Relaxed point defects in CuIn3Te2Sb2 (Cm)

Each is one defect in a periodic cell, named by the atoms that it adds and removes. Nearby atoms may have rearranged, and its site needn't be the most stable one. Unless it was free, the lattice is the bulk crystal's, which may come from another functional.

One interstitial Sb atom (Cu6In18Sb13Te12, charge -4, atomic moments summing to 0.6 μB), relaxed in r2SCAN+rVV10:
49
Lattice="6.0865 -6.7713 7.6252 6.0865 6.7713 7.6252 -8.8506 -6.7713 7.6796" pbc="T T T"
In -0.635 -2.279 3.785
Sb -0.242 -4.532 5.43
Sb -0.078 -0.05 5.41
In 2.683 -0.049 5.387
In 2.537 -4.595 5.455
Te 3.553 -2.338 6.938
Te 3.287 2.237 7.111
Te -3.916 -4.387 7.229
Cu 5.898 2.158 7.435
Cu 6 -6.818 7.736
Cu -1.347 -4.491 7.701
Cu 6.068 -2.258 7.675
Cu -1.121 -0.017 7.719
Te 6.642 -4.533 8.782
Te 6.464 4.393 8.754
Te -0.805 -6.707 8.921
Te -0.776 -2.261 8.854
Te 6.056 -0.027 8.992
In 1.995 -2.312 9.335
In 1.926 -6.797 9.51
In 1.815 2.101 9.535
In -5.557 -4.398 9.621
Sb -4.75 -6.913 10.674
Sb 2.866 -4.526 10.82
Sb 2.66 -9.124 10.874
Sb 2.456 -0.124 11.088
In 5.624 -4.538 11.439
In -1.925 -6.579 11.575
In 5.231 -0.093 11.633
In -0.944 -2.324 11.716
Sb -2.967 -4.107 12.506
In 1.126 -3.767 12.897
In 8.705 -2.216 12.968
Sb -1.526 -8.932 13.117
Sb -1.732 -0.004 13.138
Sb 5.923 -2.322 13.159
In 1.29 -8.847 13.328
In 1.02 0.136 13.524
Sb -0.658 -5.422 14.2
Te 2.544 -6.687 14.569
Te 9.547 -0.026 14.743
Te 2.278 -2.089 14.912
Cu 4.84 -2.242 15.464
In 0.197 -6.823 16.567
Te 5.167 -4.528 16.595
In 0.371 -2.46 17.07
Sb 1.4 -8.724 18.318
Sb 1.254 -4.77 18.399
In 3.998 -4.447 19.211

One interstitial In atom (Cu6In19Sb12Te12, charge +3), relaxed in r2SCAN+rVV10:
49
Lattice="6.0865 -6.7713 7.6252 6.0865 6.7713 7.6252 -8.8506 -6.7713 7.6796" pbc="T T T"
Cu -0.012 -0.055 0.177
In -0.562 -2.29 3.882
Sb -0.144 -0.009 5.433
Sb -0.192 -4.518 5.562
In 2.616 0.038 5.626
In 2.586 -4.521 5.694
Te 3.578 -2.23 7.112
Te -3.965 -4.517 7.173
Te 3.555 2.253 7.169
Cu 6.087 2.243 7.724
Cu 6.076 -2.203 7.808
Cu -1.374 -4.519 7.853
Te -0.81 -6.92 8.893
Te 6.449 -4.515 8.887
Te -0.808 -2.117 8.886
Te 6.646 0.038 8.884
Te 6.644 4.464 8.865
In 1.962 -6.791 9.457
In -5.783 -4.518 9.467
In 1.966 -2.248 9.457
In 1.876 2.257 9.496
In -2.565 -4.517 10.177
Sb 2.753 -9.041 10.885
Sb -4.718 -6.751 10.896
Sb 2.684 -4.52 10.885
Sb 2.75 0.008 10.885
In 5.453 -4.516 11.524
In 5.518 0.021 11.519
In -1.848 -7.083 11.636
In -1.841 -1.948 11.633
Sb -1.619 -4.515 13.081
Sb 5.946 -2.258 13.064
In 1.277 -8.989 13.249
In 1.17 -4.518 13.232
In 8.705 -2.304 13.246
Sb -1.497 -9.218 13.31
In 1.276 -0.047 13.251
Sb -1.497 0.189 13.307
Te 9.661 -0.041 14.74
Te 2.17 -6.736 14.771
Te 2.169 -2.3 14.77
Cu 4.721 -6.703 15.272
Cu 4.721 -2.327 15.275
Te 5.229 -4.516 16.494
In 0.547 -6.763 17.113
In 0.546 -2.276 17.113
Sb 1.376 -9.059 18.52
Sb 1.301 -4.519 18.6
In 4.089 -4.513 19.09

One interstitial In atom (Cu6In19Sb12Te12, charge +2, atomic moments summing to 0.6 μB), relaxed in r2SCAN+rVV10:
49
Lattice="6.0865 -6.7713 7.6252 6.0865 6.7713 7.6252 -8.8506 -6.7713 7.6796" pbc="T T T"
In -0.561 -2.334 3.838
Sb -0.041 -0.014 5.363
Sb -0.13 -4.51 5.523
In 2.635 -4.514 5.645
In 2.72 0.017 5.719
Te -3.871 -4.513 7.197
Te 3.578 -2.274 7.202
Te 3.61 2.258 7.245
Cu -1.34 -4.52 7.734
Cu 6.114 -2.202 7.691
Cu -1.287 0.043 7.688
Cu 6.115 6.712 7.69
Te 6.727 -4.516 8.641
Te -0.828 -6.796 8.823
Te -0.826 -2.243 8.822
Te 6.624 0.007 8.872
Te 6.627 4.502 8.866
In 1.895 -6.755 9.506
In -5.525 -4.515 9.515
In 1.897 -2.269 9.508
In 2.034 2.261 9.611
Sb 2.803 -4.513 10.947
Sb 2.744 -8.973 10.971
Sb -4.727 -6.754 10.974
Sb 2.745 -0.048 10.97
In 5.769 -4.513 11.232
In -1.918 -6.79 11.435
In -1.915 -2.239 11.433
In 5.527 0.081 11.47
Sb 6.044 -2.244 12.99
Sb -1.552 -8.953 13.141
Sb -1.652 -4.514 13.056
Sb -1.554 -0.071 13.138
In 1.206 -9.061 13.31
In 1.09 -4.511 13.288
In 8.807 -2.275 13.341
In 1.203 0.038 13.305
In 4.189 -4.517 13.906
Te 9.664 0.017 14.827
Te 2.096 -6.803 14.889
Te 2.099 -2.218 14.886
Cu 4.799 -2.314 15.315
Cu -2.682 -4.519 15.391
Te 5.349 -4.52 16.725
In 0.474 -6.783 17.253
In 0.477 -2.245 17.252
Sb 1.36 -9.046 18.597
Sb 1.369 -4.514 18.594
In 4.111 -4.511 19.305

Te in place of one Cu atom (Cu5In18Sb12Te13, charge +3), relaxed in r2SCAN+rVV10:
48
Lattice="6.0865 -6.7713 7.6252 6.0865 6.7713 7.6252 -8.8506 -6.7713 7.6796" pbc="T T T"
Te 0.031 -0.015 0.071
In -0.633 -2.222 3.89
Sb -0.233 -4.455 5.502
In 2.51 -4.308 5.53
Sb -0.176 -0.006 5.506
In 2.582 -0.002 5.674
Te -3.849 -4.456 7.184
Te 3.541 -2.235 7.191
Te 3.541 2.233 7.188
Cu 6.078 -2.136 7.657
Cu -1.364 -0.01 7.749
Cu 6.076 2.117 7.658
Cu -1.325 -4.483 7.797
Te -0.915 -6.779 8.861
Te -0.839 -2.229 8.914
Te 6.797 -4.173 9.017
Te 6.593 -0.008 8.96
Te 6.813 4.155 9.01
In 1.786 -6.766 9.497
In 1.89 -2.249 9.529
In 1.888 2.256 9.527
In -5.363 -4.503 9.556
Sb 2.71 -8.996 10.867
Sb 2.708 -4.539 10.872
Sb 2.753 0.004 10.921
Sb -4.733 -6.77 11.005
In -1.94 -6.769 11.476
In 5.448 -4.555 11.528
In -1.958 -2.419 11.497
In 5.519 0.003 11.59
Sb -1.331 -0.002 12.893
Sb -1.509 -8.954 13.15
Sb 5.857 -2.314 13.121
Sb -1.511 -4.582 13.15
In 8.602 -2.456 13.161
In 1.254 -8.991 13.264
In 1.251 -4.549 13.266
In 1.432 0.002 13.378
Te 9.13 0.006 14.559
Te 2.191 -6.771 14.825
Te 2.244 -2.313 14.802
Cu 4.769 -2.306 15.417
Te 5.246 -4.559 16.536
In 0.51 -6.77 17.112
In 0.741 -2.271 17.179
Sb 1.369 -8.98 18.59
Sb 1.377 -4.563 18.593
In 4.137 -4.353 19.127

Te in place of one In atom (Cu6In17Sb12Te13, charge +1), relaxed in r2SCAN+rVV10:
48
Lattice="6.0865 -6.7713 7.6252 6.0865 6.7713 7.6252 -8.8506 -6.7713 7.6796" pbc="T T T"
In -0.52 -2.231 3.793
Sb -0.143 -4.465 5.396
Sb -0.236 -0.009 5.479
In 2.611 -4.525 5.663
In 2.505 -0.002 5.823
Te -3.913 -4.479 7.168
Te 3.52 -2.28 7.238
Te 3.526 2.275 7.239
Cu -1.346 -4.457 7.606
Cu -8.765 -6.767 7.7
Cu 6.032 -2.252 7.83
Cu -1.356 -0.007 7.772
Cu 6.039 2.25 7.831
Te -0.716 -6.766 8.479
Te 6.689 -4.531 8.804
Te 6.692 4.534 8.799
Te -0.843 -2.281 8.87
Te 6.643 -0.001 8.908
In 1.88 -6.775 9.412
In -5.516 -4.446 9.525
In 1.87 -2.281 9.579
In 1.869 2.274 9.579
Sb 2.733 -8.979 10.921
Sb 2.735 -4.571 10.92
Sb 2.755 -0.004 10.933
Sb -4.945 -6.774 11.041
Te -2.025 -6.781 11.447
In 5.566 -4.553 11.424
In -1.882 -2.286 11.501
In 5.55 -0.006 11.511
Sb 5.945 -2.316 13.024
Sb -1.498 -0.002 13.09
Sb -1.603 -9.04 13.273
In 1.217 -8.968 13.285
In 1.216 -4.577 13.283
Sb -1.603 -4.516 13.268
In 8.698 -2.251 13.287
In 1.258 -0.002 13.297
Te 2.178 -2.295 14.794
Te 9.709 -0.003 14.78
Te 2.182 -6.773 14.874
Cu 4.746 -2.308 15.236
Te 5.242 -4.496 16.487
In 0.572 -2.33 17.149
In 0.53 -6.773 17.2
Sb 1.397 -9.015 18.626
Sb 1.395 -4.531 18.628
In 4.206 -4.494 19.121

Sb in place of one In atom (Cu6In17Sb13Te12, charge +1, atomic moments summing to 0.6 μB), relaxed in r2SCAN+rVV10:
48
Lattice="6.0865 -6.7713 7.6252 6.0865 6.7713 7.6252 -8.8506 -6.7713 7.6796" pbc="T T T"
In -0.535 -2.231 3.821
Sb -0.162 -4.484 5.426
Sb -0.176 -0.001 5.477
In 2.598 -4.519 5.659
In 2.584 -0.001 5.754
Te -3.931 -4.492 7.173
Te 3.548 -2.28 7.22
Te 3.546 2.274 7.221
Cu -1.368 -4.466 7.646
Cu -8.793 -6.776 7.725
Cu -1.344 -0.003 7.739
Cu 6.074 -2.278 7.804
Cu 6.075 2.252 7.799
Te -0.784 -6.769 8.58
Te 6.677 -4.548 8.844
Te 6.675 4.532 8.837
Te -0.846 -2.267 8.869
Te 6.633 -0.011 8.888
In 1.889 -6.771 9.449
In -5.522 -4.471 9.538
In 1.878 -2.268 9.545
In 1.878 2.266 9.548
Sb 2.726 -8.998 10.925
Sb 2.724 -4.545 10.926
Sb 2.746 -0.002 10.929
Sb -4.779 -6.771 11.015
In 5.548 -4.543 11.446
Sb -1.919 -6.779 11.451
In -1.91 -2.27 11.491
In 5.543 -0.001 11.494
Sb 5.925 -2.291 13.049
Sb -1.528 -0.006 13.106
Sb -1.596 -9.042 13.227
Sb -1.6 -4.51 13.219
In 1.209 -8.986 13.291
In 1.206 -4.558 13.292
In 8.685 -2.256 13.288
In 1.232 -0.003 13.288
Te 2.16 -2.282 14.799
Te 9.677 -0.001 14.79
Te 2.186 -6.772 14.851
Cu 4.723 -2.305 15.271
Te 5.241 -4.506 16.496
In 0.52 -6.771 17.175
In 0.564 -2.301 17.164
Sb 1.369 -9.011 18.614
Sb 1.373 -4.532 18.614
In 4.18 -4.507 19.122

Cu in place of one Te atom (Cu7In18Sb12Te11, charge +1), loosely relaxed in r2SCAN+rVV10:
48
Lattice="6.0865 -6.7713 7.6252 6.0865 6.7713 7.6252 -8.8506 -6.7713 7.6796" pbc="T T T"
Cu 0.078 -0.004 0.208
In -0.621 -2.278 3.924
Sb -0.105 -0.01 5.49
Sb -0.143 -4.615 5.566
In 2.655 -4.535 5.693
In 2.686 -0.007 5.67
Te 3.582 -2.26 7.214
Te 3.579 2.251 7.209
Te -3.93 -4.502 7.269
Cu -1.406 -4.343 7.741
Cu -1.308 -0.016 7.742
Cu -0.885 -6.789 8.18
Te 6.613 -4.452 8.897
Te 6.663 -0.001 8.866
Te 6.611 4.442 8.891
Te -0.814 -2.211 8.992
In 1.455 -6.776 9.279
In -5.598 -4.524 9.632
In 1.943 -2.309 9.596
In 1.943 2.302 9.593
In -1.689 -6.766 10.814
Sb 2.664 -8.873 10.873
Sb 2.664 -4.682 10.882
Sb -4.636 -6.772 10.962
Sb 2.7 -0.002 10.99
In 5.491 -0.01 11.47
In 5.471 -4.505 11.556
In -1.916 -2.305 11.646
Sb -1.555 -8.763 12.969
Sb -1.561 -4.762 12.965
Sb 5.944 -2.167 13.203
Sb -1.571 0.007 13.21
In 1.209 -8.985 13.279
In 1.206 -4.559 13.287
In 8.745 -2.238 13.322
In 1.209 0.008 13.388
Te 2.22 -6.776 14.863
Te 2.146 -2.262 14.89
Te 9.663 0.001 14.882
Cu -2.68 -8.983 15.313
Cu -2.683 -4.566 15.306
Cu 4.665 -2.451 15.366
Te 5.273 -4.583 16.614
In 0.558 -6.769 17.199
In 0.484 -2.245 17.253
Sb 1.375 -9.027 18.624
Sb 1.38 -4.51 18.623
In 4.178 -4.446 19.275

Cu in place of one Te atom (Cu7In18Sb12Te11, charge -1), relaxed in r2SCAN+rVV10:
48
Lattice="6.0865 -6.7713 7.6252 6.0865 6.7713 7.6252 -8.8506 -6.7713 7.6796" pbc="T T T"
Cu 0.049 0.003 0.06
In -0.658 -2.301 3.823
Sb -0.198 -4.55 5.439
Sb -0.334 0.004 5.424
In 2.585 -4.596 5.524
In 2.489 0.007 5.738
Te 3.513 -2.338 7.119
Te 3.518 2.341 7.131
Te -3.948 -4.619 7.228
Cu 6.073 -2.272 7.619
Cu 6.08 2.259 7.622
Cu -1.383 -4.578 7.703
Cu -1.035 -0.007 7.822
Te 6.678 -0.008 8.729
Te 6.613 -4.511 8.873
Te -0.903 -2.301 8.866
Te 6.611 4.512 8.867
Te -0.856 -6.768 8.961
In 1.869 -2.327 9.515
In 1.878 2.336 9.534
In 1.893 -6.765 9.602
In -5.558 -4.518 9.607
Sb 2.72 -0.002 10.846
Sb 2.601 -9.007 11.118
Sb -4.775 -6.773 11.077
Sb 2.603 -4.514 11.102
In 5.559 0.003 11.366
In 5.425 -4.458 11.451
In -2 -2.295 11.519
In -1.924 -6.765 11.644
Sb 5.89 -2.212 13.072
Sb -1.571 0.002 13.079
Sb -1.418 -9.065 13.153
Sb -1.399 -4.478 13.165
In 8.674 -2.172 13.162
In 1.197 0.003 13.247
In 1.378 -8.805 13.803
In 1.408 -4.731 13.795
Cu 2.701 -6.773 14.67
Te 9.629 0.006 14.826
Te 2.142 -2.142 14.853
Cu 4.707 -2.196 15.339
In 0.753 -6.789 16.427
Te 5.197 -4.479 16.487
In 0.528 -2.256 17.226
Sb 1.319 -8.865 18.417
Sb 1.316 -4.689 18.402
In 4.081 -4.48 19.133

Cu in place of one Te atom (Cu7In18Sb12Te11, charge -3), relaxed in r2SCAN+rVV10:
48
Lattice="6.0865 -6.7713 7.6252 6.0865 6.7713 7.6252 -8.8506 -6.7713 7.6796" pbc="T T T"
Cu 0.036 -0.008 0.084
In -0.705 -2.338 3.769
Sb -0.296 0.007 5.328
Sb -0.193 -4.521 5.469
In 2.601 -4.547 5.55
In 2.53 -0.004 5.632
Te 3.547 -2.26 7.101
Te 3.535 2.261 7.094
Te -3.978 -4.493 7.189
Cu -1.417 -4.549 7.711
Cu -0.995 -0.002 7.788
Te 6.639 4.477 8.849
Te -0.856 -6.768 8.929
Te 6.636 -4.493 8.852
Te -0.914 -2.279 8.884
Te 6.587 0.002 8.88
In 1.875 -2.285 9.441
In 1.884 2.279 9.452
In 1.912 -6.765 9.618
In -5.528 -4.409 9.602
Sb -4.794 -6.772 10.945
Sb 2.647 -0.006 10.907
Sb 2.567 -9.096 11.03
Sb 2.566 -4.438 11.04
In 5.384 -4.414 11.399
In 5.479 0.003 11.441
In -1.982 -6.773 11.58
In -1.987 -2.313 11.572
Sb 5.904 -2.236 13.102
Sb -1.563 -0.001 13.118
Sb -1.376 -8.994 13.162
Sb -1.369 -4.547 13.153
In 8.697 -2.209 13.177
In 1.198 -0.001 13.353
In 1.436 -8.57 13.769
Cu 3.259 -6.778 13.791
In 1.436 -4.982 13.783
Te 2.111 -2.281 14.816
Te 9.608 0.009 14.841
Cu -2.727 -8.998 15.323
Cu -2.739 -4.552 15.301
Cu 4.673 -2.221 15.339
In 0.75 -6.769 16.287
Te 5.181 -4.493 16.512
In 0.562 -2.368 17.229
Sb 1.331 -8.789 18.476
Sb 1.332 -4.758 18.483
In 4.102 -4.457 19.202

Cu in place of one Te atom (Cu7In18Sb12Te11, charge -2, atomic moments summing to 0.6 μB), loosely relaxed in r2SCAN+rVV10:
48
Lattice="6.0865 -6.7713 7.6252 6.0865 6.7713 7.6252 -8.8506 -6.7713 7.6796" pbc="T T T"
Cu 0.042 -0.002 0.075
In -0.679 -2.305 3.821
Sb -0.345 0.005 5.425
Sb -0.199 -4.542 5.453
In 2.588 -4.554 5.558
In 2.481 0.002 5.668
Te 3.531 -2.28 7.122
Te 3.531 2.282 7.124
Te -3.961 -4.586 7.218
Cu 6.099 -2.253 7.64
Cu -1.396 -4.574 7.707
Cu -1.032 -0.001 7.833
Te 6.66 -0.002 8.799
Te 6.619 -4.507 8.878
Te -0.93 -2.295 8.877
Te 6.62 4.504 8.878
Te -0.852 -6.766 8.962
In 1.857 -2.293 9.473
In 1.866 2.299 9.483
In 1.908 -6.765 9.598
In -5.545 -4.473 9.61
Sb 2.69 -0.001 10.875
Sb 2.597 -9.058 11.04
Sb -4.764 -6.767 11.025
Sb 2.597 -4.471 11.039
In 5.408 -4.455 11.446
In 5.537 -0.003 11.395
In -2.01 -2.31 11.549
In -1.933 -6.77 11.637
Sb 5.891 -2.227 13.088
Sb -1.578 -0.001 13.094
Sb -1.393 -9.043 13.171
Sb -1.38 -4.501 13.173
In 8.677 -2.21 13.193
In 1.183 0.001 13.286
In 1.426 -8.756 13.724
In 1.444 -4.79 13.727
Cu 2.726 -6.781 14.617
Te 2.134 -2.182 14.844
Te 9.62 0.006 14.828
Cu -2.749 -4.523 15.315
Cu 4.697 -2.197 15.344
In 0.781 -6.775 16.406
Te 5.166 -4.479 16.507
In 0.544 -2.292 17.233
Sb 1.308 -8.842 18.472
Sb 1.309 -4.7 18.464
In 4.075 -4.465 19.173

Cu in place of one Sb atom (Cu7In18Sb11Te12, charge +2), relaxed in r2SCAN+rVV10:
48
Lattice="6.0865 -6.7713 7.6252 6.0865 6.7713 7.6252 -8.8506 -6.7713 7.6796" pbc="T T T"
In -0.6 -2.258 3.874
In 2.822 -0.089 5.207
Sb -0.18 -4.529 5.479
Sb -0.003 -0.037 5.455
In 2.597 -4.584 5.715
Te -3.981 -4.465 7.141
Te 3.639 -2.261 7.126
Te 3.602 2.139 7.072
Cu -1.411 -4.526 7.705
Cu -1.284 0.007 7.673
Cu 6.1 6.653 7.716
Cu 6.188 -2.344 7.785
Cu 6.123 2.272 7.756
Te -0.852 -2.259 8.815
Te 6.669 -0.018 8.842
Te -0.966 -6.753 8.939
Te 6.536 -4.647 8.922
Te 6.745 4.504 8.953
In -5.783 -3.913 9.242
In 1.897 2.174 9.406
In 1.884 -2.208 9.459
In 1.822 -6.722 9.564
Sb 2.707 -9.061 10.809
Sb 2.749 -0.005 10.939
Sb 2.698 -4.444 10.95
In -1.878 -2.302 11.445
In 5.574 0.001 11.467
In -1.989 -6.797 11.566
In 5.492 -4.527 11.589
Cu -4.094 -8.458 12.064
Sb -1.618 -9.147 13.133
Sb -1.635 -4.519 13.142
Sb 5.896 -2.227 13.124
Sb -1.582 -0.085 13.137
In 1.219 -8.926 13.169
In 1.166 -4.44 13.337
In 8.658 -2.306 13.349
In 1.185 -0.036 13.301
Te 2.221 -6.737 14.751
Te 9.623 -0.051 14.874
Te 2.125 -2.186 14.967
Cu 4.699 -2.22 15.361
Te 5.235 -4.509 16.458
In 0.554 -6.626 17.126
In 0.606 -1.972 17.455
Sb 1.372 -8.875 18.661
Sb 1.419 -4.432 18.688
In 4.234 -4.646 19.093

Cu in place of one Sb atom (Cu7In18Sb11Te12, charge -2), relaxed in r2SCAN+rVV10:
48
Lattice="6.0865 -6.7713 7.6252 6.0865 6.7713 7.6252 -8.8506 -6.7713 7.6796" pbc="T T T"
In -0.536 -2.198 3.887
In 3.05 -0.062 5.431
Sb -0.158 -4.508 5.479
In 2.638 -4.464 5.537
Sb 0.134 -0.006 5.507
Te -3.927 -4.497 7.12
Te 3.574 -2.32 7.231
Te 3.556 2.254 7.2
Cu 6.017 -6.763 7.679
Cu -1.374 -4.56 7.721
Cu 6.15 -2.293 7.747
Cu -1.209 -0.003 7.705
Cu 6.123 2.258 7.747
Te 6.618 -4.554 8.885
Te -0.839 -2.287 8.907
Te 6.687 -0.011 8.874
Te 6.544 4.536 8.868
Te -1.042 -6.769 9.034
In 1.78 -6.765 9.429
In 1.909 -2.296 9.542
In 1.911 2.283 9.532
In -5.522 -5.002 9.568
Sb 2.728 -8.957 10.912
Sb 2.743 -4.588 10.929
Sb 2.727 -0.005 10.92
Cu -4.592 -6.798 10.956
In 5.572 -4.576 11.513
In -2.066 -2.286 11.516
In 5.55 0 11.479
In -2.201 -6.721 11.743
Sb 5.928 -2.262 13.106
Sb -1.616 0.006 13.091
Sb -1.542 -9.034 13.164
Sb -1.504 -4.463 13.201
In 8.725 -2.329 13.175
In 1.233 -8.986 13.292
In 1.263 -4.534 13.321
In 1.184 -0.006 13.281
Te 9.566 -0.001 14.705
Te 2.271 -6.777 14.827
Te 2.149 -2.25 14.803
Cu 4.712 -2.213 15.349
Te 5.248 -4.49 16.532
In 0.446 -1.779 17.225
In 0.619 -6.777 17.297
Sb 1.275 -9.24 18.42
Sb 1.269 -4.305 18.408
In 4.016 -4.473 19.137

Cu in place of one Sb atom (Cu7In18Sb11Te12, charge -4), relaxed in r2SCAN+rVV10:
48
Lattice="6.0865 -6.7713 7.6252 6.0865 6.7713 7.6252 -8.8506 -6.7713 7.6796" pbc="T T T"
Cu 0.037 0.011 0.053
In -0.579 -2.244 3.86
In 2.709 -0.207 5.339
Sb -0.086 -4.479 5.5
In 2.715 -4.303 5.559
Sb -0.123 -0.052 5.559
Te 3.484 2.148 7.081
Te -3.876 -4.603 7.355
Te 3.638 -2.256 7.373
Cu 6.058 2.08 7.636
Cu -1.295 -4.551 7.746
Cu -1.333 -0.023 7.801
Cu 6.293 -2.324 7.9
Te 6.369 4.398 8.77
Te -0.801 -6.843 8.886
Te 6.824 -4.632 8.989
Te -0.821 -2.292 8.994
Te 6.788 0.003 8.99
In 1.95 -6.828 9.386
In 1.902 2.288 9.45
In 1.928 -2.305 9.622
In -5.194 -5.333 10.204
Sb 2.744 -4.636 10.949
Sb 2.776 0.051 10.906
Sb 2.695 -9.033 10.983
Cu -4.664 -7.7 11.119
In -2.29 -6.914 11.394
In 5.57 -4.609 11.49
In 5.589 0.004 11.53
In -2.103 -2.319 11.59
Sb -1.61 -4.677 13.054
Sb 5.962 -2.315 13.085
In 8.772 -2.325 13.124
Sb -1.563 0.031 13.07
In 1.24 0.103 13.241
Sb -1.441 -8.924 13.27
In 1.155 -4.683 13.28
In 1.295 -9.076 13.501
Te 2.126 -2.3 14.636
Te 9.654 0.041 14.614
Te 2.173 -6.75 14.992
Cu 4.693 -2.297 15.297
Te 5.209 -4.505 16.597
In 0.154 -1.384 16.643
In 0.747 -6.423 17.655
Sb 1.268 -9.222 18.354
Sb 1.341 -3.62 18.496
In 4.033 -4.342 19.251

Cu in place of one Sb atom (Cu7In18Sb11Te12, charge -1, atomic moments summing to 0.6 μB), relaxed in r2SCAN+rVV10:
48
Lattice="6.0865 -6.7713 7.6252 6.0865 6.7713 7.6252 -8.8506 -6.7713 7.6796" pbc="T T T"
In -0.544 -2.208 3.892
Sb -0.153 -4.514 5.475
Sb 0.101 -0.005 5.502
In 3.006 -0.038 5.472
In 2.641 -4.466 5.558
Te -3.917 -4.517 7.131
Te 3.585 -2.309 7.242
Te 3.566 2.261 7.218
Cu 6.03 -6.767 7.68
Cu -1.36 -4.555 7.719
Cu -1.222 -0.004 7.708
Cu 6.126 2.259 7.744
Cu 6.155 -2.298 7.751
Te 6.63 -4.564 8.882
Te -0.844 -2.283 8.902
Te 6.673 -0.01 8.862
Te 6.548 4.535 8.868
Te -1.013 -6.77 9.016
In 1.802 -6.769 9.449
In -5.525 -5.007 9.541
In 1.894 -2.29 9.544
In 1.897 2.278 9.533
Sb 2.725 -8.975 10.925
Sb 2.741 -4.575 10.933
Sb 2.727 -0.003 10.919
Cu -4.615 -6.821 10.981
In 5.564 -4.563 11.517
In -2.042 -2.278 11.512
In 5.542 -0.005 11.481
In -2.181 -6.708 11.703
Sb 5.936 -2.259 13.11
Sb -1.618 0.008 13.093
Sb -1.562 -9.02 13.156
Sb -1.518 -4.463 13.192
In 8.732 -2.321 13.193
In 1.213 -8.986 13.292
In 1.25 -4.54 13.315
In 1.187 -0.008 13.273
Te 9.58 0.001 14.719
Te 2.261 -6.779 14.828
Te 2.165 -2.248 14.787
Cu 4.726 -2.222 15.352
Te 5.242 -4.498 16.527
In 0.45 -1.786 17.16
In 0.588 -6.771 17.264
Sb 1.29 -9.237 18.437
Sb 1.287 -4.3 18.431
In 4.044 -4.474 19.14

Cu in place of one Sb atom (Cu7In18Sb11Te12, charge -3, atomic moments summing to 0.6 μB), relaxed in r2SCAN+rVV10:
48
Lattice="6.0865 -6.7713 7.6252 6.0865 6.7713 7.6252 -8.8506 -6.7713 7.6796" pbc="T T T"
In -0.548 -2.2 3.862
In 2.869 -0.033 5.36
Sb -0.145 -4.489 5.464
In 2.647 -4.441 5.539
Sb -0.01 -0.009 5.53
Te -3.903 -4.517 7.176
Te 3.541 -2.273 7.212
Te 3.532 2.237 7.198
Cu 6.039 -6.766 7.657
Cu -1.338 -4.539 7.716
Cu 6.124 -2.266 7.727
Cu -1.283 -0.009 7.748
Cu 6.11 2.241 7.725
Te 6.55 4.524 8.846
Te 6.588 -4.535 8.861
Te -0.839 -2.282 8.938
Te 6.685 -0.008 8.895
Te -0.892 -6.773 8.955
In 1.877 -6.77 9.412
In 1.916 -2.295 9.535
In 1.913 2.292 9.527
In -5.571 -5.053 9.621
Sb 2.725 -8.97 10.938
Sb 2.735 -4.574 10.944
Sb 2.739 0.001 10.917
Cu -4.584 -6.799 11.023
In 5.553 -4.579 11.493
In 5.555 -0.002 11.497
In -2.182 -6.75 11.586
In -2.054 -2.308 11.552
Sb 5.949 -2.285 13.091
Sb -1.58 0.008 13.088
Sb -1.522 -8.985 13.163
Sb -1.509 -4.536 13.174
In 8.741 -2.346 13.167
In 1.236 -9.019 13.335
In 1.247 -4.521 13.339
In 1.219 0.001 13.29
Te 9.597 -0.004 14.659
Te 2.18 -2.247 14.814
Te 2.216 -6.774 14.87
Cu 4.748 -2.237 15.339
Te 5.244 -4.499 16.557
In 0.459 -1.73 17.236
In 0.615 -6.77 17.349
Sb 1.287 -9.265 18.417
Sb 1.282 -4.27 18.416
In 4.029 -4.447 19.174

Cu in place of one In atom (Cu7In17Sb12Te12, charge -2), relaxed in r2SCAN+rVV10:
48
Lattice="6.0865 -6.7713 7.6252 6.0865 6.7713 7.6252 -8.8506 -6.7713 7.6796" pbc="T T T"
In -0.682 -2.25 3.838
Sb -0.178 -4.478 5.467
Sb -0.166 0 5.46
In 2.6 -4.563 5.693
In 2.6 0.001 5.655
Te -3.905 -4.499 7.198
Te 3.551 -2.262 7.195
Te 3.551 2.265 7.195
Cu 6.028 -6.765 7.678
Cu 6.132 -2.256 7.692
Cu -1.326 -0.004 7.738
Cu 6.133 2.261 7.69
Cu -1.33 -4.54 7.75
Te -0.666 -6.769 8.868
Te 6.615 -4.521 8.865
Te -0.804 -2.264 8.903
Te 6.629 0.004 8.884
Te 6.615 4.529 8.861
Cu 1.853 -6.768 9.347
In -5.58 -4.516 9.539
In 1.949 -2.377 9.616
In 1.951 2.376 9.617
Sb 2.66 -8.723 10.777
Sb 2.663 -4.818 10.78
Sb 2.719 -0.001 10.917
Sb -4.7 -6.769 10.965
In -1.837 -6.77 11.402
In 5.405 -4.518 11.469
In -1.909 -2.272 11.519
In 5.516 0.002 11.522
Sb -1.518 -8.99 13.12
Sb -1.516 -4.549 13.119
Sb 5.91 -2.287 13.093
Sb -1.558 0.004 13.137
In 1.276 -9.016 13.206
In 1.277 -4.526 13.205
In 8.688 -2.202 13.319
In 1.225 -0.001 13.306
Te 2.177 -6.771 14.845
Te 2.188 -2.274 14.824
Te 9.532 0.005 14.928
Cu 4.761 -2.229 15.377
Te 5.285 -4.51 16.524
In 0.53 -6.767 17.183
In 0.507 -2.248 17.163
Sb 1.354 -9.036 18.612
Sb 1.355 -4.499 18.611
In 4.181 -4.493 19.142
